Relaxed structures from a DFT study of the reaction Si-O + CH3OH → Si-OCH3 + H-O of one molecule with one Si-O bond in organosilicate glass (SiCOH) with two methyl groups to three Si (modelled as Si27C18O45H54)

They can include metastable forms, forms that only their symmetry keeps from distorting, and reference structures, such as a clean host or a free molecule. Many lattices were held, and may come from another functional. Learned potentials proposed many of the starting structures, and made any amorphous part.

A cell of the film with the gas or its products, at a minimum along the reaction's path (19 C, 58 H, 46 O and 27 Si atoms), relaxed in r2SCAN+rVV10:
150
Lattice="12.1381 -0.1756 0.0355 -0.1779 12.2876 0.3125 0.0369 0.3095 12.2571" pbc="T T T"
H 10.766 5.283 0.235
C 4.482 10.411 0.485
O 2.078 11.847 0.465
H 3.974 9.445 0.595
H 9.353 3.077 0.737
H 3.018 3.507 0.815
O 4.38 0.907 0.86
C 10.009 2.221 0.914
Si 10.787 9.405 0.949
H 5.481 10.329 0.921
O 7.176 4.553 1.125
H 9.385 1.367 1.198
Si 5.733 1.712 1.183
H 11.938 4.384 1.189
C 11.314 5.28 1.183
O 4.581 6.733 1.226
O 11.868 10.607 1.188
H 8.405 9.022 1.273
H 8.771 10.755 1.286
Si 3.477 11.74 1.259
Si 0.187 6.967 1.366
H 1.4 3.118 1.466
C 9.125 9.773 1.617
O 6.858 0.66 1.712
C 2.457 3.275 1.73
O 11.357 8.064 1.657
H 10.647 2.462 1.771
H 10.58 5.195 1.991
H 2.84 2.348 2.153
O 5.553 2.873 2.309
H 2.066 5.048 2.494
Si 6.56 4.142 2.601
O 2.626 4.288 2.712
O 1.141 6.743 2.673
H 9.109 9.768 2.708
Si 4.934 6.734 2.799
O 3.179 11.483 2.839
O 5.878 8.023 3.133
O 6.509 10.588 3.149
O 5.725 5.393 3.208
O 2.174 9.095 3.252
H 8.54 2.896 3.369
Si 6.962 12.13 3.392
O 3.582 6.878 3.668
Si 2.111 7.537 3.702
H 11.558 11.871 3.686
O 8.544 12.192 3.704
C 7.905 3.696 3.763
Si 2.966 10.332 3.944
H 1.415 1.219 3.964
H 8.534 4.569 3.967
Si 5.894 9.367 4.027
H 12.017 1.891 4.228
H 1.41 2.967 4.237
H 11.033 10.254 4.151
O 6.31 0.476 4.314
H 10.856 6.02 4.281
C 0.924 2.026 4.519
O 4.395 9.775 4.476
C 11.121 11.289 4.5
H 7.492 3.35 4.714
H 10.686 7.724 4.728
Si 9.483 11.919 5.02
C 10.846 6.716 5.125
O 1.527 7.434 5.191
O 2.161 10.891 5.219
H 11.829 11.283 5.335
O 6.78 9.164 5.361
O 9.716 1.046 5.508
H 9.991 6.463 5.762
O 4.211 0.151 5.86
Si 5.81 0.36 5.867
H 10.244 4.039 5.958
Si 0.286 6.803 6.034
O 8.77 10.792 5.956
Si 1.055 1.777 6.345
H 5.688 2.747 6.36
O 0.659 5.254 6.372
Si 7.401 10.136 6.528
H 3.767 5.441 6.604
Si 2.705 11.604 6.595
O 1.757 0.372 6.761
C 6.182 1.884 6.819
C 9.768 3.583 6.83
H 8.697 3.798 6.791
O 6.341 11.334 6.849
Si 10.154 1.787 6.893
H 7.254 2.076 6.895
O 1.931 2.992 6.989
O 11.744 1.581 7.123
Si 1.66 4.526 7.44
O 0.186 7.678 7.393
C 3.259 5.429 7.575
H 3.775 9.627 7.552
H 10.186 4.064 7.722
H 8.262 8.21 7.722
H 5.789 1.78 7.837
H 3.099 6.466 7.888
C 3.047 10.366 7.903
C 7.714 9.112 8.012
O 9.346 1.085 8.115
H 2.131 9.84 8.185
H 3.927 4.956 8.304
H 6.761 8.803 8.452
O 0.833 4.511 8.847
H 8.297 9.641 8.771
H 3.447 10.845 8.803
H 9.76 6.993 9.028
Si -0.047 7.914 8.971
O 11.848 9.341 9.205
Si 9.423 0.336 9.547
H 7.397 4.284 9.612
H 10.835 5.704 9.6
C 10.647 6.782 9.635
H 6.985 11.691 9.64
O 1.332 7.51 9.74
O 10.132 11.264 9.682
H 2.063 1.817 9.786
H 3.314 3.054 9.993
H 6.493 7.591 10.243
Si 11.301 10.357 10.323
H 7.172 0.839 10.371
C 2.371 2.672 10.401
Si 1.092 3.992 10.367
C 7.542 12.214 10.425
H 8.2 5.595 10.488
O 10.156 1.304 10.622
C 7.857 4.56 10.568
H 8.736 3.923 10.706
H 10.412 7.069 10.665
O 0.353 11.482 10.871
O 11.79 3.348 11.009
Si 1.903 6.872 11.105
O 3.499 7.105 11.124
O 1.573 5.294 11.226
C 6.251 7.848 11.278
H 5.999 8.911 11.316
H 7.563 11.575 11.315
H 2.573 2.311 11.411
O 5.275 5.212 11.639
O 10.714 9.498 11.582
Si 11.069 2.072 11.716
H 4.62 10.922 11.67
Si 6.64 4.354 11.925
Si 4.885 6.782 11.899
H 7.157 7.695 11.877
O 6.268 2.763 12.08
O 0.122 1.262 12.186
O 1.2 7.614 12.365
Si 0.557 12.069 12.379

A cell of the film with the gas or its products, at a minimum along the reaction's path (19 C, 58 H, 46 O and 27 Si atoms), relaxed in r2SCAN+rVV10:
150
Lattice="12.1381 -0.1756 0.0355 -0.1779 12.2876 0.3125 0.0369 0.3095 12.2571" pbc="T T T"
H 10.743 5.237 0.238
C 4.462 10.563 0.537
H 3.98 9.578 0.578
H 9.344 3.079 0.741
O 1.977 11.867 0.663
C 9.988 2.211 0.902
H 3.245 3.793 0.916
Si 10.671 9.381 0.897
O 4.213 1.025 1.043
H 5.461 10.478 0.972
O 7.162 4.542 1.109
H 9.355 1.36 1.177
H 1.645 2.061 1.244
H 11.916 4.362 1.226
C 11.276 5.247 1.194
O 4.737 6.843 1.179
H 8.273 9.021 1.169
O 11.748 10.579 1.185
H 8.658 10.751 1.202
Si 5.634 1.754 1.274
O 1.373 2.977 1.391
Si 0.1 6.961 1.377
Si 3.412 11.801 1.399
C 8.996 9.762 1.529
O 11.214 8.032 1.601
H 10.645 2.433 1.75
C 2.518 3.755 1.739
O 6.735 0.657 1.757
H 2.162 4.768 1.935
H 10.526 5.165 1.988
O 5.561 2.919 2.405
H 3.012 3.376 2.639
Si 6.589 4.185 2.612
H 8.96 9.747 2.621
O 1.016 6.827 2.715
Si 4.963 6.788 2.769
O 3.196 11.488 2.979
O 5.728 5.433 3.188
O 5.87 8.058 3.213
O 6.478 10.617 3.246
O 2.185 9.109 3.322
O 8.706 -0.041 3.354
H 8.573 2.958 3.38
Si 6.932 12.165 3.438
O 3.538 6.831 3.523
H 11.532 11.733 3.531
Si 2.088 7.528 3.684
C 7.95 3.773 3.763
H 8.591 4.643 3.938
H 0.517 1.288 4.068
Si 5.891 9.387 4.124
H 10.908 10.175 4.054
Si 2.966 10.319 4.064
H 2.203 1.795 4.196
H 0.911 2.996 4.305
H 10.915 5.942 4.315
O 6.345 0.524 4.395
C 11.088 11.206 4.379
C 1.192 1.973 4.581
O 4.392 9.753 4.601
H 7.544 3.454 4.728
H 10.782 7.663 4.696
Si 9.511 11.947 4.947
C 10.919 6.668 5.134
O 1.612 7.377 5.211
H 11.825 11.162 5.187
O 2.163 10.861 5.349
O 9.854 1.07 5.423
O 6.808 9.174 5.434
H 10.061 6.462 5.78
O 4.242 0.132 5.917
Si 5.837 0.371 5.943
H 10.27 4.065 5.897
O 8.78 10.865 5.918
Si 0.356 6.765 6.049
Si 1.179 1.776 6.41
O 0.736 5.223 6.411
H 5.717 2.758 6.452
Si 7.463 10.174 6.559
H 3.854 5.464 6.719
Si 2.75 11.584 6.705
Si 10.239 1.808 6.826
C 9.819 3.596 6.775
H 8.744 3.787 6.757
O 1.823 0.364 6.898
C 6.192 1.887 6.915
O 6.382 11.347 6.912
H 7.263 2.069 7.019
O 11.827 1.636 7.093
O 2.048 2.998 7.053
O 0.242 7.66 7.393
Si 1.731 4.525 7.506
H 3.833 9.602 7.634
H 10.243 4.079 7.664
C 3.311 5.461 7.67
H 8.438 8.281 7.696
H 5.773 1.777 7.922
O 9.414 1.086 8.025
H 3.12 6.501 7.956
C 7.889 9.169 8.025
C 3.144 10.363 8.015
H 3.961 5.016 8.433
H 2.239 9.862 8.371
H 6.98 8.838 8.532
H 8.512 9.712 8.74
O 0.879 4.495 8.891
H 3.614 10.855 8.874
H 9.771 6.946 8.975
Si -0.039 7.9 8.962
O 11.848 9.328 9.177
Si 9.464 0.365 9.475
H 7.04 11.683 9.487
H 7.297 4.212 9.605
H 10.859 5.682 9.58
C 10.65 6.757 9.599
O 10.247 11.34 9.651
O 1.318 7.514 9.771
H 2.087 1.8 9.902
H 3.317 3.067 9.996
H 6.335 7.53 10.029
H 7.194 0.779 10.286
Si 11.334 10.35 10.306
C 7.582 12.176 10.299
Si 1.102 3.989 10.425
C 2.402 2.686 10.466
H 8.201 5.465 10.468
O 10.094 1.373 10.573
C 7.791 4.454 10.553
H 10.393 7.048 10.623
H 8.626 3.757 10.677
O 0.429 11.38 10.917
O 11.779 3.342 10.995
H 5.913 8.923 11.04
C 6.189 7.865 11.061
Si 1.865 6.884 11.15
O 3.457 7.136 11.18
H 7.608 11.496 11.159
O 1.559 5.306 11.267
H 2.662 2.377 11.48
O 10.647 9.506 11.524
O 5.258 5.245 11.633
H 7.15 7.773 11.579
Si 11.034 2.08 11.692
H 4.6 11.148 11.738
Si 4.894 6.827 11.85
Si 6.584 4.334 11.929
O 0.049 1.206 12.118
O 6.132 2.77 12.141
O 1.137 7.626 12.393
Si 0.503 12.022 12.415

A cell of the film with the gas or its products, at a minimum along the reaction's path (19 C, 58 H, 46 O and 27 Si atoms), relaxed in r2SCAN+rVV10:
150
Lattice="12.1381 -0.1756 0.0355 -0.1779 12.2876 0.3125 0.0369 0.3095 12.2571" pbc="T T T"
H 11.008 4.928 0.261
O 4.337 0.491 0.426
O 1.362 7.113 0.427
C 4.076 9.958 0.425
O 1.828 11.643 0.48
H 9.292 3.118 0.634
H 3.465 9.073 0.625
C 9.835 2.185 0.795
Si 10.525 9.23 0.822
H 5.08 9.79 0.828
H 9.096 1.394 0.968
Si 5.378 1.522 1.092
H 3.515 3.791 1.112
O 4.63 6.9 1.129
O 11.595 10.433 1.119
Si 3.293 11.457 1.12
O 7.13 4.447 1.222
H 0.034 4.391 1.341
C 11.455 5.032 1.253
O 11.146 7.825 1.328
H 8.165 8.781 1.269
Si 0.122 6.832 1.449
H 8.521 10.506 1.408
C 8.904 9.505 1.631
H 10.411 2.295 1.72
O 6.596 0.757 1.829
H 2.605 2.438 1.85
C 3.429 3.147 1.995
H 10.66 4.907 1.993
O 4.656 2.439 2.234
H 8.681 6.479 2.716
Si 4.815 6.814 2.721
H 8.953 9.407 2.718
Si 6.982 4.684 2.839
O 3.164 11.441 2.751
H 3.227 3.763 2.874
O 0.766 6.874 2.938
O 5.556 5.444 3.113
O 5.721 8.077 3.189
O 6.314 10.641 3.158
O 2.05 9.14 3.292
C 8.389 5.703 3.43
Si 6.786 12.173 3.446
O 3.377 6.845 3.451
H 11.377 11.664 3.466
H 6.185 2.759 3.618
H 9.255 5.062 3.619
O 6.986 3.301 3.691
Si 1.968 7.582 3.74
O 8.383 12.19 3.668
Si 2.868 10.384 3.935
H 0.285 1.38 4.018
H 10.779 10.1 3.993
H 2.003 1.793 4.096
Si 5.752 9.425 4.069
H 0.781 3.072 4.238
C 10.951 11.13 4.32
O 6.195 0.465 4.432
H 8.133 6.193 4.375
C 1.014 2.033 4.502
H 10.794 6.517 4.464
O 4.255 9.802 4.554
Si 9.395 11.889 4.921
H 11.705 11.099 5.113
O 2.06 11.057 5.15
O 1.626 7.487 5.31
O 9.825 1.011 5.365
H 10.718 8.042 5.359
O 6.68 9.224 5.372
C 10.89 6.963 5.454
H 10.253 4.089 5.761
O 4.12 0.161 6.013
Si 5.721 0.36 5.996
O 8.669 10.856 5.951
H 8.561 3.669 6.081
H 10.099 6.553 6.091
Si 0.399 6.853 6.178
Si 1.035 1.838 6.335
H 5.757 2.769 6.379
O 0.717 5.268 6.397
C 9.58 3.603 6.475
Si 7.333 10.162 6.551
Si 2.57 11.629 6.606
Si 10.115 1.862 6.718
H 3.825 5.484 6.732
O 1.621 0.393 6.792
C 6.114 1.89 6.926
O 11.703 1.801 7.046
O 1.983 3.006 6.967
O 6.261 11.326 6.956
H 7.183 2.002 7.113
H 9.64 4.16 7.417
Si 1.695 4.52 7.478
H 3.637 9.636 7.522
O 0.456 7.606 7.605
C 3.29 5.42 7.686
H 8.455 8.327 7.655
C 2.807 10.283 7.826
H 5.601 1.865 7.895
H 1.907 9.668 7.9
O 9.31 1.179 7.956
C 7.723 9.078 7.97
H 3.123 6.44 8.05
H 6.818 8.558 8.293
H 3.941 4.908 8.405
H 8.14 9.625 8.819
H 3.026 10.689 8.819
O 0.857 4.46 8.876
H 9.737 6.808 8.873
Si 12.02 7.698 9.12
O 11.615 9.277 9.157
Si 9.34 0.414 9.382
H 10.83 5.582 9.542
O 9.977 11.296 9.509
H 6.865 11.842 9.501
C 10.573 6.646 9.561
H 7.219 4.296 9.719
H 2.09 1.768 9.847
H 6.449 7.383 10.059
O 1.121 7.621 10.097
H 7.101 1.015 10.192
H 3.34 2.989 10.151
Si 11.05 10.333 10.227
C 7.445 12.369 10.266
Si 1.092 3.939 10.4
O 10.12 1.327 10.47
C 2.364 2.617 10.485
H 10.221 6.906 10.566
H 8.505 3.624 10.724
C 7.744 4.408 10.675
H 8.255 5.375 10.664
O 0.12 11.393 10.833
O 11.794 3.277 11.027
H 5.997 8.841 10.958
O 3.47 7.07 11.069
C 6.235 7.779 11.056
H 7.453 11.754 11.175
O 1.563 5.242 11.262
Si 1.886 6.824 11.261
H 2.488 2.241 11.504
O 10.348 9.509 11.452
H 7.157 7.693 11.644
H 4.19 10.379 11.595
Si 10.973 2.022 11.659
O 5.229 5.22 11.736
Si 4.878 6.809 11.83
Si 6.532 4.288 12.054
O 12.064 0.957 12.235
O 6.007 2.749 12.16
Si 0.316 11.923 12.361

A cell of the film after the reaction (19 C, 58 H, 46 O and 27 Si atoms), relaxed in r2SCAN+rVV10:
150
Lattice="12.1381 -0.1756 0.0355 -0.1779 12.2876 0.3125 0.0369 0.3095 12.2571" pbc="T T T"
H 11.006 4.941 0.252
O 4.363 0.474 0.418
O 1.37 7.109 0.436
C 4.063 9.938 0.431
O 1.841 11.657 0.459
H 9.301 3.124 0.635
H 3.432 9.067 0.63
C 9.842 2.19 0.796
Si 10.537 9.242 0.818
H 5.059 9.751 0.845
H 9.101 1.401 0.969
Si 5.396 1.51 1.087
H 3.516 3.765 1.104
O 4.623 6.893 1.133
O 11.613 10.441 1.111
Si 3.299 11.453 1.112
O 7.131 4.443 1.233
C 11.445 5.042 1.248
H 0.017 4.395 1.342
O 11.155 7.835 1.324
H 8.177 8.8 1.26
H 8.535 10.524 1.402
Si 0.123 6.836 1.45
C 8.916 9.522 1.625
H 10.419 2.299 1.72
O 6.618 0.752 1.826
H 2.618 2.407 1.847
C 3.436 3.123 1.989
H 10.643 4.922 1.981
O 4.669 2.425 2.228
H 8.657 6.5 2.731
Si 4.809 6.811 2.726
H 8.962 9.423 2.712
O 3.156 11.443 2.741
Si 6.979 4.685 2.848
H 3.231 3.74 2.865
O 0.759 6.875 2.943
O 5.549 5.441 3.119
O 5.717 8.075 3.191
O 6.317 10.638 3.161
O 2.042 9.143 3.29
C 8.378 5.715 3.441
Si 6.795 12.169 3.447
O 3.372 6.849 3.457
H 11.369 11.63 3.463
H 6.196 2.751 3.624
H 9.252 5.083 3.621
O 6.989 3.304 3.703
Si 1.962 7.586 3.742
O 8.39 12.178 3.679
Si 2.861 10.389 3.928
H 0.284 1.366 4.024
H 10.778 10.069 4.009
H 1.997 1.797 4.095
Si 5.746 9.424 4.07
H 0.762 3.064 4.236
C 10.952 11.103 4.325
O 6.198 0.472 4.425
H 8.12 6.195 4.39
C 1.007 2.029 4.503
H 10.789 6.548 4.473
O 4.247 9.806 4.546
Si 9.4 11.868 4.931
O 2.058 11.068 5.142
H 11.714 11.079 5.111
O 1.618 7.497 5.312
O 9.84 0.986 5.376
H 10.703 8.049 5.407
O 6.666 9.222 5.378
C 10.884 6.969 5.474
H 10.257 4.069 5.722
O 4.119 0.171 6.003
Si 5.72 0.37 5.988
H 8.565 3.651 6.044
O 8.667 10.836 5.959
H 10.099 6.536 6.102
Si 0.398 6.856 6.184
Si 1.037 1.841 6.336
H 5.745 2.777 6.381
C 9.583 3.594 6.442
O 0.722 5.27 6.392
Si 7.321 10.16 6.556
Si 2.571 11.635 6.598
Si 10.12 1.859 6.717
H 3.826 5.493 6.719
O 1.623 0.396 6.793
C 6.113 1.898 6.92
O 6.258 11.336 6.95
O 1.988 3.01 6.962
O 11.707 1.807 7.053
H 7.184 2.017 7.096
H 9.639 4.168 7.374
Si 1.702 4.524 7.473
H 3.642 9.637 7.503
O 0.466 7.599 7.616
C 3.297 5.426 7.676
H 8.327 8.262 7.681
C 2.813 10.283 7.811
H 5.611 1.866 7.894
H 1.913 9.667 7.88
O 9.312 1.193 7.961
H 3.128 6.445 8.042
C 7.677 9.086 7.991
H 3.951 4.914 8.391
H 6.742 8.66 8.363
H 8.168 9.623 8.807
H 3.03 10.682 8.807
O 0.866 4.467 8.872
H 9.739 6.825 8.88
Si 12.026 7.701 9.127
O 11.625 9.282 9.156
Si 9.342 0.416 9.381
H 10.825 5.59 9.546
O 9.981 11.299 9.499
H 6.867 11.846 9.491
C 10.575 6.655 9.568
H 7.23 4.331 9.727
H 2.092 1.769 9.846
H 3.339 2.994 10.145
H 6.447 7.373 10.065
O 1.123 7.628 10.109
H 7.103 1.013 10.191
Si 11.057 10.342 10.221
C 7.446 12.368 10.26
Si 1.092 3.941 10.395
O 10.12 1.318 10.479
C 2.366 2.62 10.482
H 10.225 6.916 10.573
H 8.502 3.615 10.719
C 7.755 4.414 10.686
H 8.283 5.371 10.695
O 0.124 11.409 10.823
O 11.79 3.278 11.014
H 6.004 8.829 10.971
O 3.472 7.058 11.071
C 6.238 7.766 11.064
H 7.452 11.748 11.165
O 1.557 5.241 11.264
Si 1.888 6.822 11.267
O 10.357 9.52 11.449
H 2.493 2.245 11.501
H 7.161 7.674 11.649
H 4.19 10.351 11.601
Si 10.976 2.025 11.658
O 5.232 5.21 11.746
Si 4.879 6.8 11.836
Si 6.54 4.285 12.061
O 12.075 0.967 12.233
O 6.023 2.742 12.158
Si 0.327 11.934 12.351

A cell of the film after the gas was taken out (18 C, 54 H, 45 O and 27 Si atoms), relaxed in r2SCAN+rVV10:
144
Lattice="12.1381 -0.1756 0.0355 -0.1779 12.2876 0.3125 0.0369 0.3095 12.2571" pbc="T T T"
H 10.828 5.125 0.265
H 4.04 9.573 0.541
C 4.491 10.572 0.491
H 9.303 3.087 0.636
O 1.98 11.789 0.585
C 9.898 2.191 0.823
H 5.493 10.52 0.925
O 4.174 1.012 1.004
H 9.211 1.361 1.026
Si 10.698 9.311 0.956
O 7.148 4.526 1.067
Si 5.569 1.776 1.237
C 11.348 5.169 1.226
O 4.682 6.785 1.185
O 11.771 10.518 1.219
H 12.004 4.297 1.284
H 8.319 8.908 1.311
H 8.67 10.644 1.297
Si 3.4 11.78 1.346
Si 0.162 6.895 1.402
O 11.267 7.958 1.637
C 9.037 9.67 1.636
H 10.48 2.365 1.734
O 6.692 0.716 1.754
H 10.594 5.088 2.017
O 5.461 2.971 2.337
Si 6.567 4.169 2.568
O 1.083 6.734 2.73
H 9.031 9.679 2.728
Si 4.981 6.779 2.764
O 3.179 11.442 2.92
O 5.873 8.082 3.14
O 5.802 5.458 3.185
O 6.455 10.647 3.19
O 8.672 -0.007 3.317
H 8.499 2.829 3.292
O 2.2 9.046 3.301
Si 6.895 12.194 3.413
H 11.486 11.819 3.502
O 3.592 6.804 3.584
C 7.917 3.663 3.696
Si 2.126 7.474 3.705
H 0.474 1.496 3.933
H 8.599 4.502 3.878
Si 2.963 10.284 4.015
H 2.169 1.983 4.078
Si 5.894 9.403 4.064
H 10.943 10.256 4.092
H 0.888 3.186 4.279
H 10.914 5.951 4.327
O 6.314 0.518 4.391
C 11.073 11.307 4.374
C 1.161 2.143 4.48
O 4.398 9.752 4.566
H 7.511 3.346 4.661
H 10.813 7.679 4.681
Si 9.47 12.007 4.92
C 10.927 6.689 5.135
O 1.626 7.346 5.228
H 11.816 11.33 5.177
O 2.141 10.829 5.286
O 9.785 1.143 5.38
O 6.833 9.187 5.359
H 10.058 6.51 5.776
O 4.195 0.12 5.891
Si 5.792 0.343 5.932
O 8.747 10.928 5.9
H 10.136 4.14 5.972
Si 0.354 6.77 6.066
Si 1.144 1.851 6.299
H 5.717 2.73 6.457
O 0.7 5.228 6.457
Si 7.448 10.178 6.514
Si 2.674 11.598 6.635
O 1.727 0.398 6.728
H 3.826 5.51 6.728
Si 10.193 1.847 6.792
C 9.697 3.616 6.825
H 8.615 3.769 6.806
C 6.154 1.843 6.928
O 6.326 11.305 6.889
O 11.796 1.748 6.984
O 2.054 3.008 7.003
H 7.227 1.995 7.064
O 0.236 7.679 7.402
Si 1.727 4.515 7.512
H 8.661 8.418 7.628
H 10.097 4.077 7.736
C 3.298 5.462 7.687
H 3.696 9.651 7.7
H 5.703 1.739 7.921
C 7.904 9.141 7.949
O 9.45 1.03 7.984
H 3.106 6.487 8.022
C 2.983 10.423 8.007
H 7.032 8.585 8.302
H 2.055 9.935 8.315
H 3.964 4.989 8.419
H 8.319 9.716 8.78
O 0.901 4.43 8.913
H 3.392 10.942 8.881
H 9.761 6.881 8.96
Si -0.058 7.874 8.977
O 11.807 9.292 9.228
Si 9.468 0.358 9.456
H 7 11.775 9.548
H 7.268 4.181 9.562
H 10.865 5.631 9.564
C 10.64 6.702 9.588
O 10.137 11.254 9.688
O 1.297 7.47 9.781
H 2.13 1.75 9.977
H 3.38 2.998 10.135
H 6.403 7.648 10.108
H 7.218 0.958 10.228
Si 11.262 10.307 10.347
C 7.566 12.31 10.319
Si 1.156 3.955 10.446
H 8.189 5.429 10.413
O 10.202 1.366 10.491
C 2.43 2.637 10.547
C 7.77 4.422 10.507
H 8.599 3.719 10.63
H 10.371 6.981 10.613
O 0.328 11.396 10.926
O 11.851 3.325 11.085
Si 1.896 6.863 11.148
O 3.48 7.168 11.144
C 6.232 7.895 11.159
H 5.988 8.959 11.224
H 7.558 11.703 11.232
O 1.639 5.274 11.275
H 2.616 2.337 11.581
O 5.257 5.26 11.579
O 10.625 9.45 11.582
Si 11.048 2.051 11.69
H 7.173 7.73 11.696
H 4.617 11.151 11.69
Si 4.898 6.833 11.848
Si 6.563 4.326 11.886
O 6.088 2.769 12.098
O 12.156 1.001 12.25
O 1.173 7.58 12.407
Si 0.478 11.992 12.438

A cell of the film with the gas or its products, at a minimum along the reaction's path (19 C, 58 H, 46 O and 27 Si atoms), relaxed in r2SCAN+rVV10:
150
Lattice="12.579 0.0609 0.2249 0.062 11.8359 0.0011 0.2299 -0.0009 12.4264" pbc="T T T"
O 0.985 9.852 0.081
Si 2.478 9.244 0.283
O 8.224 11.162 0.338
H 3.007 4.175 0.361
H 7.353 8.172 0.401
O 11.903 0.172 0.502
C 6.51 8.868 0.471
Si 4.397 11.729 0.542
H 9.088 5.916 0.702
O 3.463 10.438 0.766
Si 2.197 1.953 1.042
H 11.566 3.053 1.029
H 1.417 4.265 1.148
H 5.731 8.405 1.086
C 10.914 9.404 1.109
Si 12.332 10.56 1.139
O 3.639 1.217 1.16
C 2.394 3.77 1.17
H 5.966 6.17 1.193
H 1.939 7.017 1.173
Si 7.049 10.461 1.221
H 10.717 6.166 1.349
O 5.799 11.506 1.31
H 5.568 4.452 1.377
C 9.752 5.689 1.542
C 2.47 7.903 1.541
H 10.001 9.887 1.461
H 9.91 4.607 1.563
H 11.12 8.533 1.738
C 5.429 5.448 1.814
H 4.365 5.684 1.769
H 3.49 7.602 1.799
H 2.871 4.015 2.122
O 1.207 1.454 2.218
O 0.243 10.825 2.448
H 1.996 8.227 2.474
H 8.985 1.811 2.56
O 7.641 10.242 2.718
O 8.55 7.786 3.043
Si 9.014 6.233 3.134
Si 0.424 0.417 3.17
O 7.712 5.303 3.472
Si 6.084 5.433 3.528
H 4.541 9.248 3.451
H 3.129 10.332 3.462
C 8.815 1.689 3.636
H 8.4 0.688 3.783
O 11.596 1.156 3.798
Si 8.268 9.208 3.799
H 10.578 10.075 3.819
H 8.065 2.427 3.938
H 2.812 5.399 3.89
H 1.057 5.239 4.097
C 3.793 9.739 4.091
O 5.472 4.17 4.341
O 10.073 6.065 4.369
O 5.716 6.795 4.365
O 1.333 0.147 4.481
Si 10.392 1.95 4.534
O 10.772 3.542 4.575
C 2.004 5.382 4.628
C 9.806 9.852 4.561
O 2.978 8.785 4.774
H 4.308 10.408 4.793
O 7.143 8.944 4.958
H 1.977 6.374 5.09
H 4.971 1.298 5.182
O 1.953 2.588 5.219
H 10.203 9.079 5.23
H 9.628 10.751 5.156
H 3.565 8.272 5.348
Si 10.329 4.858 5.418
H 6.655 1.65 5.61
Si 6.432 7.628 5.563
Si 1.593 1.105 5.753
C 5.612 1.827 5.894
Si 5.294 3.63 5.877
Si 2.262 4.057 5.874
O 10.321 1.454 6.093
O 8.981 4.53 6.264
O 7.546 6.723 6.307
O 3.802 4.038 6.417
O 11.522 5.282 6.432
H 0.38 7.998 6.468
H 7.386 11.049 6.479
O 5.285 8.048 6.618
O 2.797 0.551 6.668
O 0.26 1.107 6.651
H 11.839 9.42 6.667
O 6.376 4.399 6.827
H 5.46 1.387 6.883
Si 7.734 5.263 7.019
O 1.233 4.239 7.137
Si 11.359 1.58 7.332
C 12.256 8.632 7.306
H 8.772 10.326 7.31
H 8.448 0.237 7.392
O 4.111 10.231 7.352
C 8.005 11.104 7.381
H 11.439 7.971 7.607
Si 12.23 4.518 7.701
Si 2.95 11.252 7.816
O 11.438 3.098 7.887
Si 4.877 8.929 7.914
O 1.546 10.493 7.923
O 10.842 0.557 8.466
Si 0.514 9.385 8.495
C 8.075 5.49 8.81
O 3.907 8.029 8.825
O 6.167 9.423 8.756
H 4.295 2.944 8.908
Si 6.969 10.852 8.867
O 5.863 0.263 9.005
H 8.853 6.245 8.96
O 3.26 0.06 9.249
H 12.545 6.433 9.228
H 8.404 4.558 9.28
C 12.064 5.453 9.267
H 7.174 5.836 9.327
O 1.328 8.325 9.425
H 2.517 5.419 9.505
H 11.012 5.585 9.537
O 11.994 10.236 9.631
Si 4.59 0.73 9.911
C 4.416 2.559 9.927
Si 11.435 11.734 9.851
Si 2.776 7.817 9.975
H 12.544 4.881 10.066
H 8.064 2.06 10.164
O 7.834 10.771 10.238
O 12.531 0.877 10.438
H 5.278 3.06 10.378
C 2.712 6.029 10.393
H 3.516 2.836 10.487
H 3.676 5.714 10.809
O 10.214 11.658 10.89
H 1.936 5.814 11.135
C 8.006 1.66 11.182
O 3.216 8.709 11.26
Si 8.643 11.744 11.261
O 4.831 0.11 11.391
H 6.971 1.741 11.525
H 8.617 2.291 11.835
H 12.268 3.784 11.915
H 6.337 9.018 11.889
Si 12.723 1.353 11.983
O 1.739 1.51 12.045
H 10.769 2.855 12.024
C 11.806 2.903 12.369
H 10.967 9.061 12.51
